Relaxed point defects in WSi2 (I4/mmm)

Each is one defect in a periodic cell, named by the atoms that it adds and removes. Nearby atoms may have rearranged, and its site needn't be the most stable one. Unless it was free, the lattice is the bulk crystal's, which may come from another functional.

One W vacancy (Si40W19), relaxed in r2SCAN:
59
Lattice="3.2117 9.6352 0 9.6352 -3.2117 0 -6.4235 -3.2117 -7.8035" pbc="T T T"
Si 1.646 -4.863 -6.553
Si -4.863 -1.646 -6.553
Si 4.863 1.646 -6.553
Si -1.646 4.863 -6.553
Si -1.611 -1.595 -6.512
Si 1.595 -1.611 -6.512
Si 4.818 -1.606 -6.507
Si -1.595 1.611 -6.512
Si 1.611 1.595 -6.512
Si 1.606 4.818 -6.507
Si 0.013 -3.233 -5.201
Si 3.207 -3.21 -5.192
Si -3.233 -0.013 -5.201
Si 0 0 -5.182
Si 3.233 0.013 -5.201
Si 6.428 -0.001 -5.192
Si -0.013 3.233 -5.201
Si 3.21 3.207 -5.192
Si 6.423 3.212 -5.196
Si 0.001 6.428 -5.192
W -1.601 -1.603 -3.895
W 1.603 -1.601 -3.895
W 4.818 -1.606 -3.902
W -1.603 1.601 -3.895
W 1.601 1.603 -3.895
W 4.822 1.609 -3.909
W 8.027 1.611 -3.909
W 1.606 4.818 -3.902
W 4.82 4.813 -3.909
W 8.025 4.815 -3.909
Si 6.422 -3.217 -2.612
Si 0 0 -2.608
Si 3.213 0.005 -2.612
Si 6.437 -0.021 -2.603
Si -0.005 3.213 -2.612
Si 3.191 3.199 -2.603
Si 6.423 3.212 -2.621
Si 9.656 3.225 -2.603
Si 3.217 6.422 -2.612
Si 6.41 6.444 -2.603
Si 8.07 -1.652 -1.25
Si 4.818 -1.606 -1.296
Si 1.56 1.565 -1.25
Si 4.813 1.617 -1.291
Si 8.019 1.601 -1.291
Si 1.606 4.818 -1.296
Si 4.828 4.823 -1.291
Si 8.034 4.807 -1.291
Si 11.287 4.858 -1.25
Si 4.777 8.075 -1.25
W 3.198 0.003 0
W 6.394 0.007 0
W 9.632 -0.014 0
W 3.219 3.241 0
W 6.423 3.212 0
W 9.628 3.182 0
W 3.215 6.437 0
W 6.453 6.417 0
W 9.649 6.42 0

One Si vacancy (Si39W20), relaxed in r2SCAN:
59
Lattice="3.2117 9.6352 0 9.6352 -3.2117 0 -6.4235 -3.2117 -7.8035" pbc="T T T"
W 0.01 -3.22 -7.796
W -3.22 -0.01 -7.796
W 3.22 0.01 -7.796
W -0.01 3.22 -7.796
Si 1.708 -4.919 -6.468
Si -4.919 -1.708 -6.468
Si -1.618 -1.616 -6.514
Si 1.616 -1.618 -6.514
Si 4.818 -1.606 -6.506
Si -1.616 1.618 -6.514
Si 1.618 1.616 -6.514
Si 4.919 1.708 -6.468
Si 1.606 4.818 -6.506
Si -1.708 4.919 -6.468
Si 3.215 -3.273 -5.191
Si 0.002 -3.217 -5.208
Si -3.217 -0.002 -5.208
Si 0 0 -5.207
Si 3.217 0.002 -5.208
Si 6.42 0.061 -5.191
Si -0.002 3.217 -5.208
Si 3.273 3.215 -5.191
Si -0.061 6.42 -5.191
W -1.599 -1.612 -3.912
W 1.612 -1.599 -3.912
W 4.818 -1.606 -3.904
W -1.612 1.599 -3.912
W 1.599 1.612 -3.912
W 4.778 1.566 -3.874
W 8.069 1.566 -3.874
W 1.606 4.818 -3.904
W 4.778 4.857 -3.874
W 8.069 4.857 -3.874
Si 6.423 3.212 -2.746
Si 6.414 -3.222 -2.614
Si 0 0 -2.618
Si 3.221 0.01 -2.614
Si 6.425 0.003 -2.609
Si -0.01 3.221 -2.614
Si 3.215 3.211 -2.609
Si 9.632 3.213 -2.609
Si 3.222 6.414 -2.614
Si 6.422 6.42 -2.609
Si 4.818 -1.606 -1.292
Si 8.026 -1.601 -1.291
Si 1.611 1.609 -1.291
Si 4.835 1.612 -1.3
Si 8.023 1.623 -1.3
Si 1.606 4.818 -1.292
Si 4.824 4.8 -1.3
Si 8.012 4.811 -1.3
Si 11.236 4.814 -1.291
Si 4.821 8.024 -1.291
W 0 0 -0.083
W 3.221 -0.003 -0.004
W 9.638 0.009 -0.004
W 6.423 3.212 -0.016
W 3.209 6.415 -0.004
W 9.626 6.427 -0.004

One interstitial B atom (BSi54W27), relaxed in r2SCAN with the lattice free:
82
Lattice="-9.6684 0 0 4.8342 4.8342 11.7074 0 19.3369 23.4148" pbc="T T T"
W -8.068 1.598 3.861
W -4.831 1.614 3.898
W -1.637 1.614 3.898
Si -6.464 3.209 5.185
Si -3.234 3.237 5.204
Si -0.004 3.209 5.185
Si -8.068 4.825 6.509
Si -4.854 4.825 6.514
Si -1.615 4.825 6.514
W -6.459 6.434 7.795
W -3.234 6.436 7.807
W -0.01 6.434 7.795
Si -4.856 4.825 9.093
Si -1.612 4.825 9.093
Si 1.6 4.825 9.081
Si -6.453 6.429 10.404
Si -3.234 6.439 10.398
Si -0.015 6.429 10.404
W -4.857 8.062 11.692
W -1.611 8.062 11.692
W 1.6 8.053 11.687
Si -3.234 6.691 12.95
Si 0.01 6.46 12.972
Si 3.19 6.46 12.972
Si -6.468 9.659 12.984
Si -3.234 9.659 12.986
Si 0 9.659 12.984
Si -4.869 8.069 14.325
Si -1.599 8.069 14.325
Si 1.6 8.059 14.313
Si -4.869 11.249 14.325
Si -1.599 11.249 14.325
Si -8.068 11.259 14.313
W -3.234 9.659 15.598
W -0.006 9.659 15.61
W 3.207 9.659 15.61
W -6.471 12.87 15.605
W 0.003 12.87 15.605
Si 1.6 11.247 16.911
Si -4.839 11.274 16.893
Si -1.63 11.274 16.893
Si -6.459 12.875 18.22
Si -3.234 12.871 18.204
Si -0.009 12.875 18.22
W -4.846 14.493 19.49
W -1.623 14.493 19.49
W 1.6 14.493 19.502
Si -3.234 12.874 20.783
Si -0.018 12.884 20.784
Si 3.218 12.884 20.784
Si -6.45 16.102 20.784
Si -3.234 16.113 20.783
Si -0.018 16.102 20.784
Si -4.822 14.493 22.093
Si -1.647 14.493 22.093
Si 1.6 14.493 22.101
Si -8.068 17.713 22.105
Si -4.85 17.723 22.112
Si -1.619 17.723 22.112
W -3.234 16.1 23.395
W -0.023 16.091 23.399
W 3.223 16.091 23.399
W -6.461 19.327 23.436
W -3.234 19.327 23.407
W -0.007 19.327 23.436
Si 1.6 17.462 24.657
Si -4.824 17.692 24.679
Si -1.644 17.692 24.679
B 1.6 19.327 25.356
Si -3.234 19.327 26.019
Si -6.202 19.327 26.054
Si -0.266 19.327 26.054
W 1.6 17.72 27.276
Si -3.234 19.327 28.61
Si -0.014 19.327 28.606
Si 3.214 19.327 28.606
Si -4.843 20.946 29.928
Si -1.625 20.946 29.928
Si 1.6 20.949 29.911
W -3.234 22.55 31.221
W -0.01 22.552 31.21
W 3.21 22.552 31.21

One interstitial C atom (CSi54W27), relaxed in r2SCAN with the lattice free:
82
Lattice="0 9.6506 -0.0392 4.8246 4.7774 11.7527 19.2985 -0.0958 23.5446" pbc="T T T"
W 1.619 1.588 3.918
W 1.622 4.804 3.917
W 1.62 8.029 3.892
Si 3.227 3.201 5.212
Si 3.227 6.403 5.201
Si 3.227 9.622 5.188
Si 4.831 4.784 6.549
Si 4.829 8.003 6.54
Si 4.832 1.581 6.562
W 3.227 3.179 7.84
W 6.439 3.177 7.846
W 3.227 6.41 7.822
W 6.431 6.386 7.849
W 3.227 9.627 7.818
W 6.436 9.623 7.824
Si 4.838 4.795 9.123
Si 4.833 8.017 9.114
Si 4.831 11.233 9.112
Si 6.453 6.405 10.44
Si 6.442 9.628 10.444
Si 6.444 3.18 10.468
W 4.87 4.831 11.705
W 4.844 8.028 11.731
W 8.051 8.018 11.736
W 8.052 1.563 11.77
W 8.052 4.783 11.761
Si 9.653 3.159 13.045
Si 6.462 6.426 13.01
Si 9.641 6.426 13.01
Si 6.437 9.614 13.039
Si 9.666 9.614 13.039
Si 6.45 12.81 13.006
Si 11.087 4.817 14.284
Si 11.29 1.543 14.431
Si 8.051 4.765 14.382
Si 8.051 7.99 14.376
Si 11.266 7.972 14.374
Si 8.051 11.194 14.364
W 9.658 3.155 15.684
W 12.876 6.298 15.705
W 9.659 6.365 15.671
W 12.876 9.527 15.679
W 9.656 9.582 15.67
W 12.876 3 15.902
Si 11.23 4.726 17.024
Si 11.269 7.945 16.97
Si 11.231 11.148 16.997
Si 12.876 6.347 18.319
Si 12.876 9.557 18.313
Si 12.876 3.119 18.393
W 14.491 4.75 19.616
W 14.489 7.955 19.599
W 14.496 11.164 19.602
Si 16.095 3.144 20.906
Si 12.876 6.355 20.9
Si 16.097 6.36 20.903
Si 12.876 9.565 20.884
Si 16.09 9.572 20.876
Si 12.876 12.789 20.878
Si 17.701 1.536 22.216
Si 14.486 4.755 22.236
Si 17.701 4.753 22.238
Si 14.484 7.957 22.221
Si 17.701 7.993 22.209
Si 14.474 11.182 22.193
W 16.084 3.155 23.523
W 16.102 6.364 23.541
W 19.299 6.364 23.542
W 16.058 9.609 23.458
Si 17.701 11.231 24.693
Si 17.701 4.734 24.832
Si 17.701 8.008 24.761
Si 19.49 9.595 26.036
Si 19.311 3.099 26.166
Si 19.287 6.321 26.184
C 17.701 9.211 26.25
Si 19.308 12.723 28.723
Si 19.346 6.275 28.789
Si 19.347 9.504 28.776
Si 20.921 4.688 30.094
Si 20.923 7.907 30.084
Si 20.92 11.136 30.067

One interstitial N atom (NSi54W27), relaxed in r2SCAN with the lattice free:
82
Lattice="0 9.634 0 4.8365 4.817 11.7686 19.346 0 23.5372" pbc="T T T"
W 1.615 1.608 3.914
W 1.634 4.803 3.936
W 1.634 8.046 3.936
Si 3.225 3.203 5.221
Si 3.225 6.425 5.225
Si 3.225 9.646 5.221
Si 4.846 1.608 6.54
Si 4.835 4.812 6.547
Si 4.835 8.038 6.547
W 3.225 3.212 7.824
W 3.225 6.425 7.844
W 3.225 9.638 7.824
Si 4.837 4.816 9.121
Si 4.837 8.034 9.121
Si 4.859 11.242 9.111
Si 6.48 3.23 10.43
Si 6.48 9.619 10.43
Si 6.452 6.425 10.464
W 5.013 11.242 11.641
W 8.061 4.828 11.749
W 8.061 8.021 11.749
W 8.061 1.608 11.772
Si 6.445 6.425 13.043
Si 9.678 6.425 13.043
Si 9.67 3.222 13.057
Si 6.453 9.628 13.057
Si 9.67 9.628 13.057
Si 6.453 12.856 13.057
Si 8.061 4.827 14.387
Si 11.26 4.824 14.401
Si 8.061 8.023 14.387
Si 11.26 8.026 14.401
Si 8.061 11.242 14.399
Si 11.172 1.608 14.471
W 9.671 6.425 15.683
W 9.652 9.62 15.704
W 9.652 12.863 15.704
Si 11.286 4.823 16.974
Si 11.286 8.027 16.974
Si 11.281 11.242 16.987
Si 12.898 3.211 18.304
Si 12.898 6.425 18.301
Si 12.898 9.638 18.304
W 14.516 1.608 19.599
W 11.3 4.807 19.583
W 14.496 4.807 19.583
W 11.3 8.043 19.583
W 14.496 8.043 19.583
W 11.279 11.242 19.599
Si 16.122 3.217 20.89
Si 12.898 6.425 20.872
Si 16.1 6.425 20.879
Si 12.898 9.645 20.884
Si 16.122 9.633 20.89
Si 12.898 12.839 20.884
Si 17.734 1.608 22.238
Si 14.479 4.802 22.198
Si 17.734 4.835 22.18
Si 14.479 8.047 22.198
Si 17.734 8.015 22.18
Si 14.507 11.242 22.233
W 15.946 6.425 23.41
W 16.13 3.231 23.535
W 19.338 3.231 23.535
W 16.13 9.618 23.535
W 19.338 9.618 23.535
N 17.734 6.425 24.411
Si 17.734 11.242 24.817
Si 17.734 4.736 24.907
Si 17.734 8.113 24.907
Si 19.372 3.209 26.169
Si 19.46 6.425 26.24
Si 19.372 9.641 26.169
W 17.734 4.823 27.439
W 17.734 8.027 27.439
W 17.734 11.242 27.444
Si 19.346 9.64 28.743
Si 19.346 12.844 28.743
Si 19.351 6.425 28.756
Si 20.961 4.812 30.084
Si 20.961 8.038 30.084
Si 20.95 11.242 30.077
